Crystal record: V3ZnN2 (P63/mmc)

This crystal was modelled from Ti3ZnN2 (P63/mmc; itself a constructed crystal) by replacing Ti by V.

Structure relaxed by r2SCAN in the program VASP. Relaxed separately: the machine-learned potential PET-MAD-S 1.6.

Computing times, on virtual CPUs of a shared Intel Xeon server
Method | k-points | One run
r2SCAN (VASP) | 12×12×2 | not given
r2SCAN (GPAW) | 12×12×2 | 6.9 min on 8 CPUs
PET-MAD-S 1.6 | n/a | under 1 s on 1 CPU
PBEsol+DMFT (w2dynamics) | 16×16×2 | not given
One run is the wall time to compute the 12-atom cell from scratch, at fixed geometry with those k-points, plus any analysis of its bands, orbitals and charges, which differs between methods. DMFT's k-points and times are for primitive cells, which can have fewer atoms, and one run covers its bands and all the iterations of its loop.

The density of states is a broadened average over interpolated bands, and can be 20% or more from the value at the Fermi level itself.

Property | r2SCAN | PET-MAD-S 1.6
Formation energy (eV/atom) | −0.907 | −0.891
Volume per atom (Å³) | 10.58 | 10.58
Bulk modulus (GPa) | n/a | 175
Density of states within 0.4 eV of E_F (states/eV per atom) | 0.60 | n/a

It has no band gap in r2SCAN, and the states at the Fermi level are mainly V d. Dynamical mean-field theory (PBEsol+DMFT in w2dynamics; U = 5.8 eV and J = 0.64 eV on V d; a static U of 6 eV on N p) describes the paramagnet at 600 K. Such results depend on U and J, and some true Mott insulators stay metals. The paramagnet is a Fermi liquid. It has a mass enhancement of 1.4 and no large unscreened d moment.

At 0 K, PET-MAD-S 1.6 finds it unstable, with imaginary vibration in a supercell of 48 atoms (down to 150i cm⁻¹).

data_V3ZnN2
_symmetry_space_group_name_H-M 'P63/mmc'
_symmetry_Int_Tables_number 194
_cell_length_a 2.859
_cell_length_b 2.859
_cell_length_c 17.93
_cell_angle_alpha 90
_cell_angle_beta 90
_cell_angle_gamma 120
loop_
_atom_site_label
_atom_site_fract_x
_atom_site_fract_y
_atom_site_fract_z
N1 0.6667 0.3333 0.0682
V1 0 0 0
V2 0.3333 0.6667 0.1286
Zn1 0 0 0.25